Relaxed structures from a DFT study of these cases:
- a Ga vacancy with added H near the interface of amorphous SiO2 on amorphous InGaZnO4 (model 2)
- a Ga vacancy near the interface of amorphous SiO2 on amorphous InGaZnO4 (model 2)

They can include metastable forms and reference structures, such as a clean host or a free molecule. Learned potentials proposed many of the starting structures, and made any amorphous part.

A periodic cell (Ga19HIn20O150Si35Zn20, charge +1, net moment 1 μB), relaxed in r2SCAN:
245
Lattice="11 0 0 0 11 0 0 0 26.7144" pbc="T T T"
In 8.368 5.832 0.09
In 10.982 9.05 0.053
O 3.462 9.124 0.052
Zn 9.006 1.19 0.239
O 6.97 1.482 0.192
Zn 10.698 3.553 0.624
O 7.222 3.987 0.556
O 6.635 6.939 0.719
O 6.761 9.508 0.913
Zn 5.856 0.194 0.965
O 9.722 10.566 0.985
Ga 2.524 10.543 1.087
Zn 2.662 7.608 1.206
O 9.72 7.823 1.283
Zn 2.334 2.588 1.713
O 3.933 6.291 1.699
O 4.202 0.055 1.808
O 9.532 2.433 1.824
O 1.451 9.189 1.82
O 0.993 4.102 2.028
O 1.594 0.877 2.145
O 9.05 5.365 2.104
In 8.479 9.254 2.241
Zn 10.551 0.748 2.442
Zn 10.696 6.581 2.353
In 7.876 3.484 2.588
In 5.701 6.701 2.6
O 3.51 3.347 2.968
O 1.466 6.855 2.967
In 2.826 5.273 3.19
O 6.595 2.05 3.394
O 7.453 7.69 3.451
Ga 4.551 10.311 3.492
O 8.972 10.839 3.542
O 6.74 5.111 3.666
Ga 1.632 8.608 3.65
O 3.534 8.797 3.734
In 0.034 3.628 3.805
Ga 8.471 6.028 3.847
O 6.356 10.253 3.791
Zn 4.8 2.436 4.05
Zn 1.914 0.811 4.183
O 0.201 1.671 4.317
Ga 7.42 0.7 4.361
O 9.122 4.084 4.427
O 4.425 6.297 4.43
O 10.045 6.77 4.439
O 3.823 0.668 4.527
O 0.912 10.038 4.636
O 1.511 4.668 5.1
Zn 6.874 8.716 5.118
Zn 10.107 0.148 5.19
Ga 5.716 5.172 5.348
Ga 3.723 7.751 5.477
O 4.532 3.708 5.578
O 1.797 7.817 5.564
O 8.59 1.347 5.676
O 5.035 9.055 5.982
In 0.248 6.372 6.11
O 6.651 6.755 6.127
O 8.284 9.608 6.118
Ga 2.76 3.706 6.156
O 6.104 1.06 6.402
In 8.983 3.259 6.431
O 2.485 1.875 6.511
O 6.982 4.229 6.482
Ga 1.109 9.515 6.486
In 4.282 0.102 6.559
O 0.026 0.024 6.975
O 9.528 5.325 7.123
O 3.977 6.74 7.071
Zn 7.783 0.396 7.295
Ga 7.717 5.82 7.337
O 2.699 9.909 7.32
O 10.864 8.358 7.44
Ga 0.906 1.539 7.483
Zn 6.137 2.734 7.469
O 10.844 3.029 7.456
Zn 5.583 7.789 7.508
Ga 9.052 8.868 7.573
O 2.861 4.193 7.922
O 8.011 2.312 8.211
O 1.042 6.122 8.173
Ga 2.967 6.02 8.413
O 8.201 7.436 8.364
Zn 3.391 2.443 8.631
Zn 10.893 4.59 8.613
O 4.399 0.615 8.7
O 8.424 10.182 8.79
O 7.16 5.271 9.072
O 5.481 8.811 9.061
O 1.722 1.577 9.177
Ga 0.648 7.842 9.224
In 3.557 9.652 9.229
O 5.232 3.042 9.274
O 2.541 7.736 9.57
Ga 8.669 6.242 9.848
Ga 8.604 2.747 9.879
O 4.175 5.825 9.856
Ga 5.635 4.728 9.975
O 0.574 9.633 9.986
Zn 9.932 10.661 9.959
O 9.466 4.452 10.178
O 10.009 1.599 10.273
O 10.318 7.117 10.263
In 7.118 9.051 10.274
In 5.27 1.217 10.548
Ga 0.754 2.09 10.606
O 0.981 3.909 10.971
O 3.572 10.568 11.136
O 7.38 2.162 11.17
O 7.864 7.241 11.192
H 1.828 4.279 11.33
Ga 3.6 6.955 11.271
O 6.219 10.594 11.444
O 8.866 9.837 11.501
O 6.088 4.808 11.727
In 1.602 10.077 11.75
O 3.958 2.524 11.926
Zn 10.477 4.784 11.951
O 5.187 7.783 11.985
O 1.054 1.103 12.102
O 2.74 5.548 12.264
In 9.685 8.03 12.266
O 2.594 8.207 12.315
In 7.875 0.457 12.446
Zn 6.831 3.358 12.765
In 6.707 6.468 12.811
O 4.539 3.171 12.914
O 10.679 6.358 12.947
In 4.404 9.555 12.876
Zn 1.466 6.846 13.214
O 0.234 9.245 13.29
O 10.27 3.535 13.65
O 7.991 4.758 13.639
O 6.56 1.639 13.664
O 9.425 0.756 13.839
O 8.183 7.654 13.83
In 0.494 1.888 13.879
O 2.525 10.404 13.856
In 3.499 4.86 14.03
O 5.656 10.324 14.311
O 5.292 6.093 14.4
Si 1.209 9.765 14.501
O 2.208 2.932 14.57
Si 9.099 4.136 14.65
Si 5.794 0.823 14.86
O 2.23 6.244 15.076
O 0.345 0.004 15.219
Si 9.667 10.963 15.232
O 4.336 1.437 15.257
O 8.885 9.58 15.343
Si 8.149 8.135 15.37
O 8.297 2.994 15.479
O 4.003 8.088 15.595
O 1.401 8.656 15.64
Si 5.297 7.111 15.688
Si 3.223 2.461 15.751
O 9.812 5.026 15.816
O 6.586 8.053 15.795
Si 2.515 7.544 16.012
O 4.024 3.909 16.053
O 6.718 1.006 16.201
O 9.319 0.839 16.522
O 8.912 7.303 16.511
Si 8.055 1.841 16.579
O 2.399 1.993 17.026
O 5.147 6.136 16.974
Si 9.363 5.884 17.123
Si 4.713 4.643 17.379
O 2.489 7.381 17.606
O 5.961 3.781 17.869
O 8.172 5.131 17.924
O 8.099 2.453 18.066
O 10.524 6.167 18.204
O 0.485 0.721 18.28
Si 1.764 1.721 18.481
Si 7.435 3.838 18.555
O 3.64 4.665 18.563
O 1.27 3.097 19.167
Si 2.561 7.813 19.167
O 9.827 9.687 19.297
O 2.89 0.982 19.387
O 3.012 9.342 19.415
Si 10.77 0.002 19.549
Si 10.847 6.5 19.765
O 1.124 7.482 19.809
O 3.631 6.897 19.934
Si 3.781 5.306 20.062
O 7.412 3.866 20.163
Si 2.602 10.652 20.286
O 9.867 1.087 20.357
O 0.114 5.072 20.505
O 9.695 7.364 20.525
O 1.01 10.574 20.514
Si 1.216 3.878 20.591
O 5.233 5.115 20.669
Si 9.284 8.926 20.669
O 2.639 4.579 20.928
O 7.695 8.991 21.02
Si 6.48 4.407 21.381
O 0.969 2.758 21.731
O 3.304 10.808 21.715
Si 9.368 0.553 21.811
O 7.747 0.499 21.891
O 9.847 9.953 21.856
Si 7.202 9.985 22.234
O 5.878 3.19 22.259
O 7.262 5.475 22.277
O 5.611 9.856 22.279
Si 4.363 10.65 22.915
O 10.005 1.497 22.95
Si 0.433 2.243 23.161
O 9.564 4.997 23.401
O 8.76 7.409 23.378
O 4.91 1.065 23.475
Si 8.202 5.884 23.529
Si 5.316 2.612 23.641
O 7.802 9.739 23.728
O 1.354 1.22 24.037
O 3.95 3.35 24.186
O 0.444 3.495 24.167
O 3.72 9.839 24.154
O 0.902 6.015 24.288
Si 8.828 8.669 24.394
Si 10.737 4.899 24.483
O 6.463 2.845 24.776
O 3.208 7.324 24.805
O 10.271 9.165 24.841
O 7.506 5.649 24.939
Si 3.938 8.7 25.281
Si 2.028 6.374 25.393
O 5.541 8.452 25.416
Si 1.167 1.294 25.659
Si 3.448 3.528 25.712
O 8.113 8.195 25.804
O 2.723 4.955 25.912
O 10.193 4.913 26.037
O 10.755 1.88 26.197
O 2.361 2.369 26.256
O 1.469 10.834 26.277
Si 6.355 2.94 26.394
Si 6.675 8.293 26.533
O 1.288 7.162 26.599
O 4.742 3.195 26.679

A periodic cell (Ga19HIn20O150Si35Zn20, charge +2, net moment 2 μB), relaxed in r2SCAN:
245
Lattice="11 0 0 0 11 0 0 0 26.7144" pbc="T T T"
In 10.945 9.1 0.044
O 3.44 9.164 0.032
In 8.358 5.879 0.069
Zn 9.005 1.242 0.23
O 6.962 1.546 0.221
Zn 10.729 3.598 0.566
O 7.189 4.048 0.574
O 6.609 6.971 0.704
Zn 5.835 0.219 0.901
O 6.737 9.54 0.893
O 9.695 10.623 1.011
Ga 2.497 10.574 1.075
Zn 2.651 7.641 1.173
O 9.682 7.897 1.287
Zn 2.386 2.573 1.704
O 3.906 6.308 1.679
O 4.188 0.098 1.767
O 9.577 2.498 1.82
O 1.439 9.211 1.809
O 1.061 4.121 1.956
O 9.052 5.416 2.068
O 1.593 0.897 2.172
In 8.428 9.313 2.25
Zn 10.672 6.658 2.332
Zn 10.541 0.767 2.449
In 7.877 3.494 2.555
In 5.682 6.69 2.573
O 3.479 3.342 3.048
O 1.438 6.872 2.966
In 2.791 5.282 3.139
O 6.617 2.09 3.447
O 7.413 7.695 3.444
Ga 4.537 10.302 3.42
Ga 1.634 8.631 3.627
O 8.918 10.858 3.593
In 0.054 3.616 3.676
O 6.746 5.111 3.654
O 3.541 8.777 3.707
Ga 8.465 6.062 3.8
O 6.334 10.244 3.757
Zn 4.803 2.412 4.036
Zn 1.891 0.859 4.251
O 0.141 1.687 4.302
O 9.164 4.117 4.329
Ga 7.346 0.705 4.449
O 4.414 6.236 4.415
O 10.013 6.824 4.424
O 3.824 0.645 4.492
O 0.919 10.041 4.639
O 1.5 4.649 5.082
Zn 6.854 8.718 5.084
Zn 10.111 0.123 5.174
Ga 5.737 5.142 5.323
Ga 3.711 7.692 5.447
O 1.801 7.809 5.549
O 8.615 1.326 5.749
O 4.598 3.637 5.691
In 0.256 6.368 6.04
O 5.035 8.973 5.968
Ga 2.742 3.66 6.137
O 6.146 0.954 6.22
In 9.062 3.263 6.244
O 6.646 6.648 6.167
O 8.24 9.537 6.166
O 2.356 1.843 6.38
O 7.095 4.141 6.445
In 4.298 0.005 6.468
Ga 1.092 9.481 6.483
O 9.562 5.273 7.047
O 3.952 6.667 7.047
O 0.003 10.967 6.972
Zn 6.026 2.709 7.184
Zn 7.83 0.279 7.277
O 2.693 9.885 7.307
Ga 7.745 5.726 7.362
O 10.846 8.29 7.417
Ga 0.873 1.485 7.49
O 10.693 2.897 7.524
Zn 5.574 7.698 7.478
Ga 9.028 8.763 7.602
O 2.786 4.119 7.92
O 1.045 6.081 8.142
Ga 2.962 5.949 8.396
O 8.227 7.295 8.393
O 7.656 1.94 8.48
Zn 10.9 4.551 8.484
O 4.488 0.586 8.551
Zn 3.415 2.41 8.715
O 8.362 10.024 8.839
O 5.466 8.692 9.037
O 5.224 3.09 9.126
O 7.249 5.095 9.125
O 1.753 1.559 9.153
Ga 0.629 7.745 9.202
In 3.6 9.641 9.175
O 2.547 7.665 9.578
In 6.066 1.235 9.811
Ga 8.741 2.648 9.845
O 4.174 5.746 9.867
Ga 8.737 6.105 9.873
Ga 5.667 4.673 10.013
O 0.463 9.48 9.995
O 10.078 1.431 10.053
O 9.633 4.324 10.124
Zn 9.817 10.512 10.072
O 10.346 6.988 10.287
In 7.052 8.874 10.329
Ga 0.759 1.897 10.63
O 3.426 10.337 11.079
O 7.547 2.167 11.22
Ga 3.651 6.983 11.179
O 7.87 7.05 11.22
O 6.161 10.659 11.167
O 4.044 2.341 11.525
O 8.727 9.686 11.586
O 1.079 3.385 11.681
In 1.541 9.81 11.727
O 5.925 4.72 11.829
O 5.272 7.818 11.897
H 2.442 4.621 11.971
Zn 10.639 4.644 11.972
O 0.844 0.75 12.076
In 9.633 7.91 12.294
O 2.889 5.404 12.375
O 2.665 8.012 12.384
In 7.57 0.318 12.548
O 3.67 1.678 12.46
Zn 7.002 3.383 12.72
In 4.387 9.58 12.79
O 10.702 6.254 12.929
In 6.696 6.408 12.86
Zn 1.335 7.02 13.401
O 0.348 8.987 13.414
O 6.291 1.872 13.626
In 0.78 2.145 13.559
O 8.034 4.786 13.658
O 9.085 0.704 13.808
O 10.246 3.469 13.777
O 2.578 10.345 13.82
O 8.167 7.63 13.885
O 5.775 10.47 14.074
In 3.475 5.094 14.326
O 2.437 3.119 14.525
O 5.248 6.283 14.455
Si 1.231 9.851 14.527
Si 9.103 4.143 14.722
Si 5.755 0.927 14.824
O 0.299 0.144 14.959
Si 9.631 0.017 15.135
O 2.181 6.492 15.187
O 4.285 1.382 15.373
Si 8.192 8.167 15.416
O 9.059 9.531 15.389
O 8.202 3.087 15.561
O 4.036 8.242 15.742
Si 3.287 2.545 15.806
Si 5.336 7.277 15.78
O 6.609 8.238 15.813
O 1.462 8.94 15.838
O 9.843 5.051 15.859
O 6.728 1.003 16.125
O 4.138 3.974 16.12
Si 2.528 7.774 16.164
O 9.333 0.879 16.455
Si 8.049 1.842 16.574
O 8.813 7.256 16.579
O 2.325 2.151 16.997
O 5.244 6.225 17.011
Si 9.399 5.885 17.186
Si 4.803 4.743 17.462
O 2.525 7.485 17.727
O 6.013 3.851 17.952
O 8.306 5.052 18.038
O 8.053 2.371 18.096
O 10.579 6.265 18.219
O 0.455 0.815 18.268
Si 1.728 1.816 18.467
Si 7.494 3.788 18.627
O 3.663 4.792 18.575
O 1.256 3.187 19.17
O 2.878 1.063 19.334
Si 2.583 7.901 19.298
O 9.831 9.757 19.293
Si 10.753 0.086 19.543
O 3.046 9.426 19.523
Si 10.861 6.58 19.797
O 1.135 7.565 19.902
O 3.649 6.966 20.047
Si 3.799 5.369 20.106
O 7.444 3.807 20.231
Si 2.598 10.776 20.305
O 9.838 1.157 20.355
O 0.121 5.149 20.532
O 9.681 7.433 20.521
O 1.004 10.689 20.509
Si 1.215 3.947 20.607
O 5.266 5.122 20.65
Si 9.272 8.997 20.66
O 2.652 4.622 20.943
O 7.68 9.062 20.999
Si 6.489 4.409 21.401
O 0.964 2.81 21.728
O 3.29 10.99 21.733
Si 9.348 0.617 21.811
O 7.729 0.56 21.903
O 9.833 10.018 21.852
O 5.578 9.933 22.242
Si 7.173 10.044 22.216
O 5.853 3.216 22.284
O 7.254 5.503 22.275
O 9.994 1.556 22.95
Si 4.347 10.721 22.919
Si 0.428 2.289 23.155
O 9.556 5.026 23.383
O 8.759 7.443 23.372
Si 8.198 5.919 23.519
O 4.921 1.093 23.555
Si 5.303 2.651 23.672
O 7.757 9.763 23.711
O 1.346 1.258 24.028
O 3.69 9.864 24.122
O 3.931 3.389 24.198
O 0.45 3.54 24.167
O 0.886 6.065 24.265
Si 8.799 8.711 24.378
Si 10.73 4.941 24.462
O 6.447 2.909 24.803
O 3.192 7.353 24.801
O 10.229 9.238 24.84
O 7.5 5.68 24.928
Si 3.916 8.737 25.258
Si 2.003 6.414 25.381
O 5.519 8.493 25.398
Si 1.15 1.325 25.645
Si 3.42 3.568 25.717
O 8.091 8.222 25.79
O 2.683 4.99 25.912
O 10.186 4.963 26.017
O 10.735 1.917 26.173
O 2.347 2.392 26.259
O 1.433 10.867 26.278
Si 6.328 2.995 26.414
Si 6.651 8.323 26.514
O 1.257 7.204 26.586
O 4.71 3.24 26.7

A periodic cell (Ga19HIn20O150Si35Zn20, charge +2, net moment 2 μB), relaxed in r2SCAN:
245
Lattice="11 0 0 0 11 0 0 0 26.7144" pbc="T T T"
In 8.338 5.894 0.04
In 10.937 9.138 0.042
O 3.434 9.206 0.024
Zn 8.997 1.28 0.238
O 6.958 1.565 0.224
Zn 10.736 3.63 0.54
O 7.185 4.064 0.552
O 6.596 6.991 0.691
Zn 5.826 0.235 0.894
O 6.74 9.565 0.883
O 9.687 10.665 1.021
Ga 2.49 10.605 1.084
Zn 2.643 7.681 1.168
O 9.677 7.95 1.278
Zn 2.409 2.585 1.698
O 3.899 6.35 1.654
O 4.178 0.147 1.763
O 9.589 2.542 1.831
O 1.435 9.24 1.811
O 1.077 4.142 1.917
O 9.043 5.456 2.034
O 1.581 0.928 2.186
Zn 10.677 6.7 2.289
In 8.425 9.355 2.254
Zn 10.532 0.787 2.465
In 7.867 3.538 2.542
In 5.667 6.734 2.564
O 3.538 3.388 2.975
O 1.431 6.897 2.976
In 2.796 5.302 3.108
O 7.399 7.75 3.422
Ga 4.531 10.362 3.423
O 6.62 2.142 3.458
In 0.036 3.618 3.604
O 6.746 5.155 3.637
Ga 1.635 8.674 3.631
O 8.903 10.9 3.614
O 3.547 8.831 3.69
Ga 8.453 6.113 3.763
O 6.327 10.305 3.763
Zn 4.8 2.466 4.046
Zn 1.871 0.892 4.269
O 0.125 1.727 4.329
O 9.173 4.17 4.294
O 9.995 6.917 4.344
O 4.42 6.283 4.389
O 3.804 0.698 4.5
Ga 7.334 0.764 4.472
O 0.882 10.084 4.637
O 1.523 4.649 5.004
Zn 6.867 8.771 5.07
Zn 10.088 0.164 5.193
Ga 5.735 5.184 5.319
Ga 3.726 7.739 5.43
O 1.813 7.883 5.508
O 4.585 3.692 5.668
O 8.604 1.38 5.787
In 0.3 6.374 5.845
O 5.044 9.022 5.962
O 6.694 6.7 6.11
O 6.133 1.003 6.232
In 9.065 3.332 6.217
Ga 2.751 3.737 6.152
O 8.216 9.579 6.22
O 2.326 1.928 6.402
In 4.296 0.035 6.464
O 7.077 4.169 6.452
Ga 1.057 9.521 6.486
O 9.549 5.34 6.918
O 10.991 0.036 6.982
O 4.038 6.694 7.004
Zn 7.811 0.296 7.304
Zn 6.072 2.73 7.263
Ga 7.766 5.789 7.334
O 2.669 9.925 7.269
Zn 5.643 7.736 7.444
Ga 0.824 1.58 7.473
O 10.81 8.387 7.486
O 10.627 2.983 7.629
O 1.175 6.122 7.747
Ga 8.977 8.778 7.665
O 2.864 4.165 7.946
Ga 2.995 6.041 8.349
Zn 10.932 4.729 8.363
O 4.433 0.551 8.55
O 8.201 7.305 8.456
O 7.57 1.859 8.574
Zn 3.398 2.405 8.678
O 8.286 10.008 8.922
O 7.182 5.101 9.05
O 5.462 8.676 9.032
O 1.707 1.597 9.142
Ga 0.538 7.552 9.092
In 3.567 9.526 9.109
O 5.197 3.026 9.214
O 2.394 7.679 9.424
O 10.513 6.115 9.717
In 5.963 1.089 9.864
O 4.213 5.827 9.853
Ga 8.683 5.879 9.926
Ga 8.62 2.483 9.991
Ga 5.64 4.652 9.992
O 10.027 1.321 10.118
Zn 9.675 10.426 10.223
In 7.003 8.752 10.389
O 10.969 8.91 10.453
Ga 0.712 1.832 10.611
O 9.12 4.118 10.65
O 3.291 10.341 10.962
O 8.076 7.015 11.249
O 7.399 1.917 11.316
O 6.001 10.509 11.259
Ga 3.809 6.769 11.406
O 3.519 2.636 11.567
O 0.903 3.417 11.639
H 1.705 3.98 11.635
In 1.496 9.702 11.679
O 8.556 9.667 11.719
O 5.985 4.709 11.808
O 4.245 1.744 11.94
O 5.411 7.749 11.939
O 0.884 0.736 12.061
Zn 10.295 4.584 12.139
O 2.772 8.031 12.32
O 2.921 5.4 12.412
In 9.701 8.023 12.382
In 7.429 0.217 12.687
Zn 6.994 3.308 12.697
O 10.787 6.312 12.692
In 4.399 9.613 12.657
In 6.841 6.338 12.883
Zn 1.506 6.796 13.23
O 0.39 8.99 13.416
O 8.139 4.659 13.647
In 0.782 1.954 13.692
O 9.069 0.624 13.846
O 6.24 1.927 13.785
O 2.605 10.369 13.775
O 10.328 3.375 13.887
O 8.283 7.521 13.954
O 5.755 10.477 14.082
In 3.571 5.013 14.275
O 2.487 2.974 14.467
O 5.373 6.199 14.458
Si 1.298 9.816 14.511
Si 9.135 4.032 14.794
Si 5.729 0.899 14.916
O 0.328 0.104 14.972
O 2.234 6.42 15.144
Si 9.646 10.95 15.165
O 9.128 9.448 15.423
O 4.269 1.279 15.526
Si 8.246 8.094 15.471
O 8.219 3 15.626
O 4.091 8.158 15.714
Si 3.277 2.491 15.816
Si 5.398 7.209 15.766
O 6.657 8.195 15.816
O 1.544 8.904 15.809
O 9.847 4.997 15.895
O 4.143 3.919 16.1
Si 2.575 7.698 16.116
O 6.744 0.902 16.189
O 9.351 0.797 16.494
Si 8.058 1.748 16.633
O 8.829 7.199 16.662
O 2.255 2.186 16.986
O 5.3 6.158 17.003
Si 9.409 5.814 17.237
Si 4.824 4.685 17.445
O 2.543 7.435 17.689
O 6.017 3.769 17.946
O 8.056 2.285 18.149
O 8.309 4.968 18.06
O 0.435 0.819 18.268
O 10.59 6.184 18.266
Si 1.704 1.823 18.467
Si 7.489 3.712 18.648
O 3.679 4.758 18.552
O 1.244 3.189 19.187
Si 2.595 7.884 19.25
O 2.868 1.055 19.303
O 9.817 9.754 19.297
Si 10.75 0.076 19.542
O 3.056 9.413 19.467
Si 10.883 6.569 19.825
O 1.146 7.57 19.867
O 3.651 6.949 20.014
Si 3.82 5.355 20.076
O 7.44 3.751 20.25
Si 2.604 10.755 20.264
O 9.855 1.155 20.365
O 9.703 7.432 20.536
O 1.012 10.657 20.482
Si 1.242 3.943 20.627
O 5.298 5.132 20.601
O 0.166 5.16 20.595
Si 9.279 8.992 20.67
O 2.696 4.595 20.934
O 7.687 9.055 21.008
Si 6.49 4.41 21.393
O 0.992 2.8 21.74
O 3.296 10.968 21.692
Si 9.355 0.617 21.816
O 7.735 0.561 21.897
O 9.841 10.019 21.858
O 7.267 5.513 22.246
O 5.581 9.937 22.238
Si 7.175 10.047 22.215
O 5.821 3.247 22.285
Si 4.338 10.723 22.896
O 9.995 1.564 22.952
Si 0.43 2.296 23.161
O 9.562 5.043 23.363
O 8.761 7.456 23.364
O 4.895 1.106 23.522
Si 8.2 5.93 23.497
Si 5.277 2.661 23.665
O 7.754 9.774 23.712
O 1.341 1.265 24.037
O 3.678 9.875 24.103
O 3.909 3.399 24.197
O 0.45 3.557 24.16
O 0.889 6.085 24.26
Si 10.732 4.962 24.447
Si 8.797 8.722 24.375
O 6.427 2.903 24.793
O 3.189 7.373 24.813
O 10.222 9.257 24.838
O 7.488 5.682 24.898
Si 3.909 8.764 25.255
Si 1.996 6.435 25.386
O 5.514 8.528 25.395
Si 1.139 1.345 25.651
Si 3.408 3.585 25.718
O 8.084 8.222 25.78
O 2.672 5.007 25.913
O 10.176 4.988 25.997
O 10.722 1.942 26.166
O 2.338 2.406 26.261
O 1.413 10.89 26.292
Si 6.317 3.007 26.405
Si 6.646 8.345 26.509
O 1.247 7.226 26.588
O 4.702 3.257 26.692

A periodic cell (Ga19HIn20O150Si35Zn20), relaxed in r2SCAN:
245
Lattice="11 0 0 0 11 0 0 0 26.7144" pbc="T T T"
In 8.335 5.808 0.088
O 3.454 9.139 0.06
In 10.97 9.074 0.096
O 6.959 1.47 0.194
Zn 9 1.208 0.262
O 7.215 3.971 0.549
Zn 10.688 3.572 0.637
O 6.617 6.933 0.72
O 6.77 9.508 0.925
Zn 5.866 0.193 1.014
O 9.717 10.596 1.02
Ga 2.518 10.561 1.109
Zn 2.647 7.622 1.222
O 9.714 7.875 1.334
Zn 2.318 2.601 1.743
O 3.926 6.31 1.704
O 4.199 0.058 1.823
O 9.517 2.455 1.821
O 1.448 9.205 1.832
O 0.984 4.112 2.034
O 9.034 5.381 2.094
O 1.593 0.891 2.164
In 8.466 9.295 2.298
Zn 10.672 6.611 2.385
Zn 10.531 0.779 2.484
In 7.865 3.487 2.614
In 5.691 6.721 2.612
O 3.521 3.381 2.953
O 1.46 6.873 2.962
In 2.817 5.296 3.204
O 6.579 2.06 3.414
O 7.442 7.702 3.46
Ga 4.545 10.317 3.513
O 8.932 10.893 3.58
O 6.724 5.124 3.656
Ga 1.62 8.616 3.67
O 3.522 8.808 3.746
In 0.025 3.659 3.82
O 6.351 10.267 3.796
Ga 8.461 6.035 3.856
Zn 4.785 2.459 4.049
Zn 1.904 0.835 4.231
O 0.185 1.693 4.308
O 9.11 4.107 4.425
O 4.41 6.312 4.433
O 10.043 6.782 4.433
O 3.823 0.686 4.53
Ga 7.358 0.739 4.478
O 0.901 10.054 4.641
O 1.506 4.684 5.094
Zn 6.869 8.736 5.138
Zn 10.079 0.17 5.208
Ga 5.703 5.186 5.347
Ga 3.714 7.769 5.49
O 4.513 3.72 5.589
O 1.783 7.823 5.575
O 8.619 1.415 5.716
O 5.022 9.076 5.997
O 6.632 6.787 6.101
O 8.29 9.648 6.112
Ga 2.734 3.701 6.157
In 0.204 6.378 6.157
O 6.145 1.052 6.322
O 6.985 4.252 6.441
O 2.446 1.871 6.459
In 9.028 3.323 6.49
Ga 1.096 9.535 6.49
In 4.291 0.137 6.563
O 0.011 0.044 6.978
O 9.502 5.371 7.079
O 3.986 6.736 7.065
Zn 7.829 0.469 7.343
Ga 7.708 5.856 7.307
O 2.692 9.945 7.305
Zn 6.145 2.762 7.418
O 10.853 8.382 7.439
Ga 0.901 1.552 7.496
O 10.891 3.084 7.503
Zn 5.588 7.795 7.524
Ga 9.04 8.904 7.578
O 2.784 4.193 7.923
O 8.004 2.355 8.226
O 1.049 6.161 8.193
O 8.189 7.471 8.34
Ga 2.957 6.026 8.39
O 4.436 0.649 8.697
Zn 3.373 2.478 8.699
O 8.411 10.211 8.798
Zn 0.204 4.479 8.866
O 7.081 5.352 9.014
O 5.228 3.086 9.148
O 5.457 8.814 9.074
O 1.728 1.535 9.178
Ga 0.636 7.862 9.224
In 3.563 9.729 9.21
O 2.555 7.803 9.559
O 4.128 5.828 9.85
Ga 8.63 6.242 9.819
Ga 8.572 2.784 9.917
Ga 5.598 4.718 9.957
O 0.542 9.639 9.998
Zn 9.915 10.692 9.981
O 9.355 4.491 10.207
O 10.301 7.125 10.243
O 9.981 1.616 10.276
In 7.086 9.097 10.295
In 5.227 1.329 10.625
Ga 0.742 2.153 10.588
O 0.944 3.97 10.71
O 3.547 10.569 11.136
O 7.341 2.182 11.191
Ga 3.621 7.088 11.156
O 7.864 7.287 11.164
O 8.843 9.864 11.517
O 6.18 10.637 11.467
H 2.361 4.845 11.589
O 4.148 2.858 11.67
O 6.167 4.859 11.654
In 1.593 10.105 11.74
Zn 10.552 4.768 11.859
O 5.198 7.824 11.942
O 1.04 1.134 12.079
O 2.731 5.541 12.187
In 9.689 8.024 12.218
O 2.593 8.175 12.315
In 7.877 0.503 12.445
Zn 6.623 3.371 12.815
In 6.733 6.47 12.776
O 10.692 6.339 12.903
In 4.434 9.599 12.851
O 4.561 3.123 13.062
Zn 1.443 6.876 13.228
O 0.231 9.238 13.256
O 10.23 3.544 13.602
O 6.588 1.599 13.724
O 7.889 4.735 13.714
O 8.21 7.629 13.814
O 2.523 10.38 13.843
O 9.46 0.744 13.86
In 0.45 1.891 13.857
In 3.603 4.759 13.958
O 5.285 6.12 14.341
O 5.654 10.279 14.35
Si 1.21 9.73 14.478
O 2.163 2.866 14.592
Si 9.065 4.113 14.627
Si 5.796 0.781 14.896
O 2.322 6.182 14.979
O 0.356 10.93 15.248
Si 9.685 10.929 15.244
O 4.329 1.351 15.328
O 8.881 9.558 15.33
Si 8.165 8.106 15.352
O 8.343 2.94 15.492
O 4.021 8.068 15.616
O 1.403 8.55 15.551
Si 3.211 2.404 15.738
Si 5.311 7.084 15.66
O 9.802 5.001 15.795
O 6.606 8.01 15.791
O 4.029 3.849 16.035
Si 2.54 7.474 15.954
O 6.725 0.97 16.241
O 9.327 0.783 16.548
O 8.934 7.288 16.504
Si 8.072 1.8 16.59
O 5.16 6.076 16.924
O 2.404 1.976 17.044
Si 9.356 5.854 17.1
Si 4.719 4.589 17.345
O 2.455 7.307 17.552
O 5.964 3.734 17.86
O 8.156 5.112 17.904
O 8.12 2.429 18.076
O 10.507 6.12 18.202
O 0.487 0.699 18.287
Si 1.766 1.699 18.484
Si 7.436 3.812 18.542
O 3.654 4.63 18.542
Si 2.545 7.776 19.102
O 1.27 3.072 19.177
O 2.989 9.312 19.339
O 9.813 9.67 19.305
O 2.885 0.954 19.4
Si 10.771 10.976 19.548
Si 10.841 6.473 19.753
O 1.118 7.457 19.77
O 3.626 6.879 19.878
Si 3.79 5.291 20.028
O 7.408 3.858 20.153
Si 2.599 10.599 20.257
O 9.884 1.067 20.367
O 0.121 5.056 20.51
O 9.703 7.345 20.527
O 1.01 10.52 20.504
Si 1.226 3.864 20.592
O 5.238 5.127 20.656
Si 9.289 8.906 20.68
O 2.652 4.571 20.909
O 7.703 8.97 21.043
Si 6.483 4.416 21.369
O 0.985 2.752 21.742
O 3.31 10.712 21.686
Si 9.382 0.537 21.82
O 7.761 0.483 21.899
O 9.857 9.935 21.865
O 5.874 3.214 22.262
O 7.276 5.485 22.255
O 5.627 9.843 22.301
Si 7.216 9.972 22.253
Si 4.359 10.632 22.903
O 10.014 1.491 22.953
Si 0.44 2.244 23.17
O 4.873 1.077 23.411
O 9.567 4.996 23.395
O 8.77 7.406 23.391
Si 8.204 5.881 23.523
Si 5.298 2.614 23.631
O 7.816 9.734 23.747
O 1.354 1.222 24.051
O 3.939 3.352 24.188
O 0.445 3.503 24.165
O 3.727 9.849 24.163
O 0.9 6.022 24.293
Si 8.836 8.659 24.418
Si 10.736 4.905 24.486
O 6.443 2.813 24.773
O 3.205 7.338 24.814
O 7.493 5.632 24.922
O 10.273 9.162 24.872
Si 3.937 8.712 25.297
Si 2.024 6.388 25.403
O 5.541 8.464 25.431
Si 1.16 1.305 25.675
Si 3.44 3.534 25.717
O 8.111 8.171 25.815
O 2.723 4.966 25.911
O 10.179 4.92 26.032
O 10.745 1.897 26.197
O 2.352 2.382 26.261
O 1.462 10.848 26.296
Si 6.344 2.923 26.394
O 1.28 7.173 26.605
Si 6.675 8.294 26.551
O 4.736 3.196 26.676
